Relaxed structures: SnO on HfS3

In the stack, the two sheets are strained by up to about 3% to share a cell.

The stack (Hf18O24S54Sn24), relaxed in r2SCAN+rVV10:
120
Lattice="11.0548 0 0 -0.0296 15.1375 0 0 0 25.9736" pbc="T T F"
S 2.46 0.116 7.01
S 10.548 1.104 7.017
S 8.594 1.801 7.011
S 5.635 2.784 7.016
S 3.682 3.483 7.009
S 0.716 4.469 7.016
S 9.817 5.165 7.012
S 6.858 6.149 7.018
S 4.904 6.847 7.013
S 1.937 7.833 7.014
S -0.016 8.529 7.011
S 8.077 9.513 7.016
S 6.123 10.208 7.011
S 3.161 11.197 7.016
S 1.206 11.891 7.012
S 9.299 12.879 7.018
S 7.345 13.574 7.011
S 4.384 14.559 7.018
Hf 4.044 1.453 8.571
Hf 10.181 3.136 8.572
Hf 5.266 4.816 8.572
Hf 0.348 6.5 8.571
Hf 6.488 8.18 8.573
Hf 1.57 9.863 8.571
Hf 7.708 11.544 8.571
Hf 2.793 13.227 8.572
Hf 8.929 14.91 8.573
S 1.587 2.292 9.444
S 2.804 5.66 9.444
S 4.03 9.021 9.446
S 0.333 14.068 9.448
S 6.501 0.613 9.456
S 7.723 3.975 9.458
S 8.945 7.339 9.457
S 10.164 10.706 9.452
S 5.252 12.385 9.451
S 9.569 1.454 10.424
S 4.656 3.133 10.423
S 10.79 4.82 10.422
S 5.877 6.498 10.424
S 0.957 8.181 10.422
S 7.097 9.864 10.425
S 2.179 11.545 10.419
S 8.317 13.226 10.425
S 3.403 14.909 10.423
Hf 0.971 0.615 11.298
Hf 7.113 2.292 11.31
Hf 2.194 3.977 11.291
Hf 8.332 5.659 11.309
Hf 3.418 7.338 11.297
Hf 9.552 9.027 11.305
Hf 4.641 10.697 11.299
Hf 10.773 12.393 11.301
Hf 5.863 14.063 11.304
S 0.596 2.658 12.827
S 3.788 5.298 12.829
S 3.044 9.369 12.849
S 0.097 10.364 12.834
S 4.26 12.729 12.829
S 7.478 0.263 12.866
S 5.523 0.954 12.872
S 2.544 1.947 12.868
S 8.7 3.638 12.881
S 6.74 4.315 12.874
S 1.841 6.009 12.867
S 9.919 7 12.874
S 7.962 7.688 12.861
S 4.995 8.67 12.876
S 9.197 11.057 12.885
S 6.214 12.032 12.882
S 1.31 13.724 12.861
S 10.414 14.422 12.872
Sn 0.305 2.057 16.604
Sn 3.992 2.069 16.601
Sn 7.67 2.065 16.594
Sn 0.294 5.842 16.599
Sn 7.671 5.848 16.594
Sn 3.98 5.855 16.605
Sn 0.287 9.625 16.604
Sn 3.978 9.638 16.604
Sn 7.658 9.633 16.592
Sn 0.278 13.411 16.604
Sn 3.968 13.424 16.604
Sn 7.654 13.416 16.592
O 0.308 0.167 17.764
O 3.995 0.174 17.766
O 7.678 0.172 17.754
O 2.148 2.062 17.821
O 5.835 2.064 17.821
O 9.514 2.061 17.812
O 0.301 3.951 17.764
O 3.987 3.96 17.764
O 7.671 3.956 17.754
O 2.138 5.847 17.822
O 5.828 5.848 17.811
O 9.508 5.845 17.82
O 0.293 7.737 17.765
O 3.98 7.743 17.765
O 7.664 7.739 17.754
O 2.133 9.631 17.818
O 5.819 9.632 17.819
O 9.499 9.63 17.819
O 0.285 11.521 17.764
O 3.973 11.527 17.764
O 7.657 11.524 17.755
O 2.124 13.415 17.818
O 5.812 13.416 17.818
O 9.493 13.415 17.819
Sn 2.151 0.171 18.981
Sn 5.84 0.171 18.978
Sn 9.516 0.17 18.976
Sn 2.143 3.954 18.98
Sn 5.831 3.957 18.976
Sn 9.51 3.953 18.976
Sn 2.135 7.739 18.981
Sn 5.826 7.74 18.976
Sn 9.502 7.738 18.978
Sn 2.128 11.524 18.979
Sn 5.818 11.526 18.977
Sn 9.494 11.521 18.978
